Relaxed crystal structures

BaMn2OSe2 (P4/mmm), relaxed in r2SCAN:
{"group": "P4/mmm", "cell": {"a": 4.124, "c": 7.358}, "sites": [["Ba", "1b", 0, 0, 0.5], ["Mn", "2f", 0, 0.5, 0], ["Se", "2h", 0.5, 0.5, 0.2574], ["O", "1a", 0, 0, 0]]}

Ba2Mn2OSe2F2 (I4/mmm), relaxed in r2SCAN:
{"group": "I4/mmm", "cell": {"a": 4.239, "c": 19.89}, "sites": [["Ba", "4e", 0, 0, 0.3285], ["Mn", "4c", 0, 0.5, 0], ["Se", "4e", 0, 0, 0.0927], ["O", "2b", 0, 0, 0.5], ["F", "4d", 0, 0.5, 0.25]]}

Li2Ba2Mn6P4OSe2 (I4/mmm), relaxed in r2SCAN:
{"group": "I4/mmm", "cell": {"a": 4.086, "c": 39.641}, "sites": [["Ba", "4e", 0, 0, 0.0928], ["Li", "4d", 0, 0.5, 0.25], ["Mn", "4c", 0, 0.5, 0], ["Mn", "8g", 0, 0.5, 0.1756], ["P", "4e", 0, 0, 0.3585], ["P", "4e", 0, 0, 0.2101], ["Se", "4e", 0, 0, 0.4518], ["O", "2a", 0, 0, 0]]}

BaMn2PN (I4mm), relaxed in r2SCAN:
{"group": "I4mm", "cell": {"a": 3.779, "c": 12.482}, "sites": [["Ba", "2a", 0, 0, 0.9668], ["Mn", "4b", 0, 0.5, 0.2363], ["N", "2a", 0, 0, 0.3072], ["P", "2a", 0, 0, 0.6165]]}

BaMn2BiAs (I4mm), relaxed in r2SCAN:
{"group": "I4mm", "cell": {"a": 4.321, "c": 14.185}, "sites": [["Ba", "2a", 0, 0, 0.9808], ["Mn", "4b", 0, 0.5, 0.2535], ["As", "2a", 0, 0, 0.3532], ["Bi", "2a", 0, 0, 0.6271]]}

BaMn2SbP (Cmcm), relaxed in r2SCAN:
{"group": "Cmcm", "cell": {"a": 6.073, "b": 13.727, "c": 6.007}, "sites": [["Ba", "4c", 0, 0.7491, 0.25], ["Mn", "8e", 0.2311, 0, 0], ["P", "4c", 0, 0.097, 0.25], ["Sb", "4c", 0, 0.3829, 0.25]]}

BaMn2SbP (I4mm), relaxed in r2SCANh:
{"group": "I4mm", "cell": {"a": 4.257, "c": 13.885}, "sites": [["Ba", "2a", 0, 0, 0.97], ["Mn", "4b", 0, 0.5, 0.2395], ["P", "2a", 0, 0, 0.3351], ["Sb", "2a", 0, 0, 0.6146]]}
